Relaxed structures: P63/mmc Ti2AlN(0001) on Ia-3 Y2O3(110)

20 cells of Ti2AlN(0001) on 2 of Y2O3(110), with [10-10] along [001]; the film is strained by +2.7% and +0.6% in the plane and −0.8% along its normal. The learned potential PET-MAD placed the film on the substrate, for up to three pairs of terminations. DFT then relaxed up to 6 Å on each side of the interface, with the rest of the substrate held and the rest of the film rigid, and the same atoms of each slab alone.

The interface (40 Al, 40 N, 120 O, 80 Ti and 80 Y atoms), relaxed in r2SCAN+rVV10:
360
Lattice="6.1113 8.6428 0 -12.2227 8.6428 0 0 0 44.8" pbc="T T F"
Y 1.737 5.123 7.13
O -3.744 8.007 7.096
O 5.423 8.007 7.096
O -7.068 9.467 7.083
O 2.099 9.467 7.083
Y -1.319 13.765 7.13
O -5.24 5.138 7.17
O -8.296 13.781 7.17
O -0.431 5.522 7.292
Y -1.753 7.263 7.344
Y -7.842 11.571 7.331
Y 1.325 11.571 7.331
O -3.487 14.165 7.292
Y -4.809 15.906 7.344
O 2.05 3.072 7.416
O -1.006 11.714 7.416
O -2.675 3.271 7.478
Y -4.915 9.826 7.504
Y 4.252 9.826 7.504
O -5.731 11.913 7.478
Y -4.772 6.605 8.708
Y 4.395 6.605 8.708
O -9.924 8.548 8.708
O -0.757 8.548 8.708
O -7.128 6.404 8.839
O 2.039 6.404 8.839
O -0.489 2.272 8.993
Y -1.496 4.283 8.959
Y -7.665 8.625 9.026
Y 1.502 8.625 9.026
O -3.545 10.914 8.993
Y -4.552 12.926 8.959
O -2.563 6.33 9.115
O -5.618 14.972 9.115
Y -10.536 10.656 9.311
Y -1.369 10.656 9.311
O -5.429 8.737 9.362
O 3.738 8.737 9.362
O -8.204 10.816 9.354
O 0.963 10.816 9.354
Y -1.328 7.403 10.725
Y -4.384 16.046 10.725
O -2.573 3.25 10.773
O -5.1 5.609 10.752
O -5.628 11.893 10.773
O -8.156 14.252 10.752
Y -1.347 1.367 10.936
O -0.473 5.261 10.856
Y -4.403 10.01 10.936
O -3.529 13.904 10.856
O 2.052 3.471 11.022
Y -7.439 5.679 10.955
Y 1.728 5.679 10.955
O -1.004 12.114 11.022
O -8.332 7.836 11.098
O 0.835 7.836 11.098
O -11.372 9.431 11.111
O -2.205 9.431 11.111
Y -4.769 3.394 11.176
Y -7.825 12.037 11.176
O -5.25 8.638 12.485
O 3.917 8.638 12.485
Y -1.726 4.462 12.561
O -2.329 6.713 12.567
Y -4.782 13.105 12.561
O -5.385 15.356 12.567
O -8.44 10.482 12.723
O 0.727 10.482 12.723
Y 1.528 2.161 12.805
Y -4.583 6.482 12.805
Y 4.583 6.482 12.805
Y -1.528 10.803 12.805
O -0.727 2.482 12.886
O -3.782 11.125 12.886
O -6.838 6.251 13.043
O 2.329 6.251 13.043
Y -7.441 8.502 13.048
Y 1.726 8.502 13.048
O -3.917 4.326 13.124
O -6.973 12.969 13.124
Y -1.329 0.94 14.433
Y -4.385 9.583 14.433
O 2.194 3.515 14.512
O -0.862 5.123 14.52
O -0.862 12.158 14.512
O -3.917 13.766 14.52
O -11.228 9.496 14.593
O -2.061 9.496 14.593
Y -1.726 7.282 14.676
Y -7.838 11.603 14.676
Y 1.329 11.603 14.676
Y -4.782 15.924 14.676
O -4.05 7.377 14.831
O 5.117 7.377 14.831
O -8.694 7.704 14.758
O 0.473 7.704 14.758
O -6.584 9.722 14.84
O 2.583 9.722 14.84
Y -7.838 5.542 14.919
Y 1.329 5.542 14.919
O -3.782 4.231 16.228
O -6.838 12.874 16.228
O -0.994 2.119 16.309
Y 1.329 2.301 16.304
O -4.05 10.761 16.309
Y -1.726 10.944 16.304
Y -1.528 4.321 16.547
O -6.584 6.624 16.466
O 2.583 6.624 16.466
Y -7.639 8.643 16.547
Y 1.528 8.643 16.547
Y -4.583 12.964 16.547
O -8.694 10.661 16.628
O 0.473 10.661 16.628
Y -4.385 6.342 16.79
O -2.061 6.524 16.785
Y -7.441 14.984 16.79
O -5.117 15.167 16.785
O 0.727 4.412 16.866
O -2.329 13.055 16.866
Y -4.385 3.101 18.175
Y -7.441 11.743 18.175
O -8.694 7.563 18.255
O 0.473 7.563 18.255
O -6.584 9.582 18.336
O 2.583 9.582 18.336
O -11.228 9.908 18.263
O -2.061 9.908 18.263
Y -1.329 1.361 18.418
Y -7.441 5.683 18.418
Y 1.726 5.683 18.418
Y -4.385 10.004 18.418
O -4.05 7.79 18.501
O 5.117 7.79 18.501
O -2.194 3.52 18.574
O -5.25 5.128 18.582
O -5.25 12.163 18.574
O -8.306 13.77 18.582
Y -10.893 7.703 18.662
Y -1.726 7.703 18.662
O -2.196 12.93 19.925
O 0.833 4.306 19.978
Y -7.852 8.782 20.045
Y 1.342 8.793 20.057
O -8.427 11.049 20.094
O 0.779 11.039 20.094
O -2.325 6.152 20.217
O -5.413 14.81 20.215
Y -4.571 6.478 20.27
Y 4.571 6.497 20.291
O -6.814 6.816 20.331
O 2.327 6.811 20.349
Y -10.701 10.779 20.296
Y -1.508 10.79 20.266
Y -1.331 4.162 20.549
O -3.783 10.533 20.515
Y -4.376 12.816 20.49
O -0.747 1.923 20.633
O -10.045 8.644 20.551
O -0.864 8.622 20.555
Y -7.401 5.268 21.862
Y 1.75 5.276 21.914
O -5.015 5.148 22.032
O -6.985 9.447 22.033
O -8.18 13.792 22.041
O -3.923 7.788 22.075
O 5.141 7.896 22.104
O 2.233 9.518 22.061
Y -1.736 7.304 22.17
Y -7.806 11.603 22.195
O -0.89 11.746 22.236
O -5.651 12.007 22.174
O -3.484 14.065 22.249
Y -4.824 15.906 22.19
O 2.08 3.047 22.346
O -0.484 5.43 22.348
Y 1.354 11.626 22.251
O -2.489 3.398 22.426
Y -4.778 9.836 22.414
Y -1.747 1.259 22.642
O -0.725 8.764 23.332
O -9.83 8.688 23.415
O -6.967 6.54 23.517
O 2.148 6.629 23.528
O -3.479 11.028 23.579
Y -4.81 6.584 23.767
Y 4.352 6.612 23.754
Y -4.525 12.973 23.832
O -5.777 14.711 23.791
Y -7.705 8.49 23.902
Y 1.372 8.562 23.902
Y -1.407 4.423 24.043
Y -1.436 10.643 24.004
Y -10.401 10.591 24.171
O -0.413 2.303 24.421
O -2.552 6.371 24.43
O -5.375 8.656 24.544
O -8.034 10.672 24.508
O 0.802 10.874 24.504
O 3.486 8.961 24.611
Al -7.506 10.837 26.247
Al -0.396 2.17 26.319
Al -2.521 6.68 26.272
Al -5.085 8.72 26.329
Al 0.722 11.122 26.31
Al 3.276 9.282 26.391
Al 2.315 3.717 26.603
Al -2.945 3.769 26.617
Al 0.085 5.239 26.639
Al -5.315 5.461 26.626
Al -10.181 8.68 26.632
Al -2.014 12.783 26.569
Al -7.087 13.484 26.62
Al 2.658 6.389 26.698
Al -7.82 7.037 26.701
Al 0.11 8.075 26.693
Al -2.256 9.8 26.725
Al -4.767 11.703 26.672
Al -4.287 14.528 26.732
Al -6.575 16.382 26.686
Ti 1.376 1.968 28.666
Ti -1.068 3.7 28.715
Ti -5.995 7.127 28.737
Ti -3.266 8.395 28.701
Ti -8.414 8.871 28.73
Ti 4.745 9.309 28.712
Ti -5.711 10.162 28.691
Ti 2.27 10.999 28.699
Ti -8.119 11.94 28.74
Ti 1.674 5.027 28.848
Ti -3.536 5.393 28.766
Ti 4.425 6.308 28.846
Ti -0.802 6.707 28.799
Ti 1.976 8.025 28.759
Ti -0.487 9.733 28.794
Ti -2.957 11.456 28.831
Ti -0.19 12.728 28.755
Ti -5.38 13.208 28.878
Ti -2.624 14.452 28.878
Ti -5.04 16.18 28.879
N 0.349 0.533 29.917
N -2.102 2.249 29.876
N 0.649 3.534 29.904
N -4.55 3.949 29.893
N -1.807 5.246 29.911
N -6.979 5.682 29.938
N -4.267 6.981 29.898
N 3.704 7.892 29.933
N -1.526 8.294 29.92
N -6.699 8.722 29.891
N 1.256 9.588 29.917
N -3.976 9.986 29.899
N -9.14 10.462 29.879
N -1.206 11.302 29.938
N -6.403 11.735 29.934
N 3.4 4.846 29.964
N 0.933 6.596 29.954
N -9.414 7.44 29.968
N -3.649 13.027 29.997
N -6.09 14.783 30.008
Ti -0.371 2.104 31.044
Ti -2.824 3.811 31.05
Ti -4.971 8.567 31.043
Ti 2.37 3.382 31.072
Ti -0.089 5.114 31.085
Ti -5.267 5.541 31.068
Ti 2.672 6.436 31.104
Ti -2.531 6.842 31.067
Ti -7.696 7.287 31.084
Ti 5.423 7.739 31.102
Ti 0.228 8.154 31.079
Ti -10.145 9.037 31.069
Ti 2.988 9.46 31.057
Ti -2.235 9.853 31.066
Ti -7.413 10.304 31.052
Ti 0.538 11.171 31.068
Ti -4.678 11.573 31.093
Ti -1.9 12.881 31.11
Ti -7.113 13.324 31.115
Ti -4.346 14.623 31.138
Al 1.36 1.964 33.291
Al -1.085 3.692 33.291
Al 1.665 4.989 33.291
Al -3.529 5.421 33.291
Al 4.415 6.285 33.291
Al -0.779 6.717 33.291
Al -5.974 7.149 33.291
Al 1.971 8.014 33.291
Al -3.224 8.446 33.291
Al -8.418 8.878 33.291
Al 4.721 9.31 33.291
Al -0.474 9.742 33.291
Al -5.668 10.175 33.291
Al 2.276 11.039 33.291
Al -2.918 11.471 33.291
Al -8.113 11.903 33.291
Al -0.168 12.767 33.291
Al -5.363 13.199 33.291
Al -2.613 14.496 33.291
Al -5.057 16.224 33.291
Ti -0.376 2.105 35.508
Ti 2.374 3.402 35.508
Ti -2.821 3.834 35.508
Ti -0.071 5.13 35.508
Ti -5.265 5.562 35.508
Ti 2.679 6.427 35.508
Ti -2.515 6.859 35.508
Ti -7.71 7.291 35.508
Ti 5.429 7.723 35.508
Ti 0.235 8.155 35.508
Ti -4.96 8.588 35.508
Ti -10.154 9.02 35.508
Ti 2.985 9.452 35.508
Ti -2.21 9.884 35.508
Ti -7.404 10.316 35.508
Ti 0.54 11.18 35.508
Ti -4.654 11.613 35.508
Ti -1.904 12.909 35.508
Ti -7.099 13.341 35.508
Ti -4.349 14.637 35.508
N 0.334 0.52 36.63
N -2.111 2.248 36.63
N 0.639 3.545 36.63
N -4.556 3.977 36.63
N 3.389 4.841 36.63
N -1.805 5.274 36.63
N -7 5.706 36.63
N 0.945 6.57 36.63
N -4.25 7.002 36.63
N -9.445 7.434 36.63
N 3.695 7.866 36.63
N -1.5 8.299 36.63
N -6.694 8.731 36.63
N 1.25 9.595 36.63
N -3.944 10.027 36.63
N -9.139 10.459 36.63
N -1.194 11.323 36.63
N -6.389 11.756 36.63
N -3.639 13.052 36.63
N -6.083 14.78 36.63
Ti 1.355 1.962 37.758
Ti -1.089 3.69 37.758
Ti 1.661 4.987 37.758
Ti -3.533 5.419 37.758
Ti 4.411 6.283 37.758
Ti -0.783 6.715 37.758
Ti -5.978 7.147 37.758
Ti 1.967 8.011 37.758
Ti -3.228 8.444 37.758
Ti -8.423 8.876 37.758
Ti 4.717 9.308 37.758
Ti -0.478 9.74 37.758
Ti -5.672 10.172 37.758
Ti 2.272 11.037 37.758
Ti -2.922 11.469 37.758
Ti -8.117 11.901 37.758
Ti -0.172 12.765 37.758
Ti -5.367 13.197 37.758
Ti -2.617 14.494 37.758
Ti -5.061 16.222 37.758

The strained slab of P63/mmc Ti2AlN(0001) alone (40 Al, 40 N and 80 Ti atoms), relaxed in r2SCAN+rVV10:
160
Lattice="6.1113 8.6428 0 -12.2227 8.6428 0 0 0 25.6" pbc="T T F"
Al -0.407 2.071 7.194
Al 2.343 3.367 7.194
Al -2.852 3.8 7.194
Al -0.102 5.096 7.194
Al -5.296 5.529 7.194
Al 2.648 6.392 7.194
Al -2.546 6.825 7.194
Al -7.741 7.257 7.194
Al 5.398 7.689 7.194
Al 0.203 8.121 7.194
Al -4.991 8.553 7.194
Al -10.186 8.986 7.193
Al 2.954 9.418 7.194
Al -2.241 9.85 7.194
Al -7.435 10.282 7.194
Al 0.509 11.146 7.194
Al -4.685 11.578 7.194
Al -1.935 12.874 7.194
Al -7.13 13.307 7.194
Al -4.38 14.603 7.194
Ti 1.33 1.938 9.396
Ti -1.114 3.667 9.396
Ti 1.636 4.963 9.396
Ti -3.559 5.395 9.396
Ti 4.386 6.26 9.396
Ti -0.809 6.692 9.396
Ti -6.003 7.124 9.396
Ti 1.941 7.988 9.396
Ti -3.253 8.42 9.396
Ti -8.448 8.852 9.396
Ti 4.691 9.285 9.396
Ti -0.503 9.717 9.396
Ti -5.698 10.149 9.396
Ti 2.247 11.013 9.396
Ti -2.948 11.445 9.396
Ti -8.142 11.877 9.396
Ti -0.198 12.742 9.396
Ti -5.392 13.174 9.396
Ti -2.642 14.47 9.396
Ti -5.087 16.199 9.396
N 0.311 0.497 10.563
N -2.134 2.225 10.564
N 0.616 3.522 10.564
N -4.578 3.954 10.563
N 3.366 4.818 10.564
N -1.828 5.25 10.564
N -7.023 5.683 10.563
N 0.922 6.547 10.564
N -4.273 6.979 10.563
N -9.467 7.411 10.564
N 3.672 7.843 10.563
N -1.522 8.275 10.564
N -6.717 8.707 10.564
N 1.228 9.572 10.563
N -3.967 10.004 10.564
N -9.162 10.436 10.564
N -1.217 11.3 10.564
N -6.412 11.732 10.564
N -3.661 13.029 10.563
N -6.106 14.757 10.564
Ti -0.404 2.08 11.708
Ti 2.346 3.376 11.708
Ti -2.848 3.808 11.708
Ti -0.098 5.105 11.709
Ti -5.293 5.537 11.708
Ti 2.652 6.401 11.708
Ti -2.543 6.833 11.708
Ti -7.737 7.265 11.708
Ti 5.402 7.697 11.708
Ti 0.207 8.13 11.708
Ti -4.987 8.562 11.709
Ti -10.182 8.994 11.708
Ti 2.957 9.426 11.708
Ti -2.237 9.858 11.709
Ti -7.432 10.29 11.708
Ti 0.513 11.155 11.708
Ti -4.682 11.587 11.709
Ti -1.931 12.883 11.708
Ti -7.126 13.315 11.708
Ti -4.376 14.612 11.708
Al 1.337 1.95 13.919
Al -1.107 3.678 13.919
Al 1.643 4.975 13.919
Al -3.552 5.407 13.919
Al 4.393 6.271 13.919
Al -0.801 6.703 13.919
Al -5.996 7.136 13.919
Al 1.949 8 13.919
Al -3.246 8.432 13.919
Al -8.441 8.864 13.919
Al 4.699 9.296 13.919
Al -0.496 9.728 13.919
Al -5.691 10.161 13.919
Al 2.254 11.025 13.919
Al -2.94 11.457 13.919
Al -8.135 11.889 13.919
Al -0.19 12.753 13.919
Al -5.385 13.185 13.919
Al -2.635 14.482 13.919
Al -5.079 16.21 13.919
Ti -0.399 2.091 16.136
Ti 2.351 3.388 16.136
Ti -2.843 3.82 16.136
Ti -0.093 5.116 16.136
Ti -5.288 5.548 16.136
Ti 2.657 6.413 16.136
Ti -2.537 6.845 16.136
Ti -7.732 7.277 16.136
Ti 5.407 7.709 16.136
Ti 0.213 8.141 16.136
Ti -4.982 8.573 16.136
Ti -10.177 9.006 16.136
Ti 2.963 9.438 16.136
Ti -2.232 9.87 16.136
Ti -7.427 10.302 16.136
Ti 0.518 11.166 16.136
Ti -4.676 11.598 16.136
Ti -1.926 12.895 16.136
Ti -7.121 13.327 16.136
Ti -4.371 14.623 16.136
N 0.311 0.506 17.258
N -2.133 2.235 17.258
N 0.617 3.531 17.258
N -4.578 3.963 17.258
N 3.367 4.827 17.258
N -1.828 5.26 17.258
N -7.022 5.692 17.258
N 0.922 6.556 17.258
N -4.272 6.988 17.258
N -9.467 7.42 17.258
N 3.673 7.852 17.258
N -1.522 8.284 17.258
N -6.717 8.717 17.258
N 1.228 9.581 17.258
N -3.967 10.013 17.258
N -9.161 10.445 17.258
N -1.216 11.309 17.258
N -6.411 11.742 17.258
N -3.661 13.038 17.258
N -6.106 14.767 17.258
Ti 1.333 1.948 18.386
Ti -1.111 3.676 18.386
Ti 1.639 4.973 18.386
Ti -3.556 5.405 18.386
Ti 4.389 6.269 18.386
Ti -0.806 6.701 18.386
Ti -6 7.133 18.386
Ti 1.944 7.997 18.386
Ti -3.25 8.43 18.386
Ti -8.445 8.862 18.386
Ti 4.694 9.294 18.386
Ti -0.5 9.726 18.386
Ti -5.695 10.158 18.386
Ti 2.25 11.023 18.386
Ti -2.945 11.455 18.386
Ti -8.139 11.887 18.386
Ti -0.195 12.751 18.386
Ti -5.389 13.183 18.386
Ti -2.639 14.48 18.386
Ti -5.084 16.208 18.386
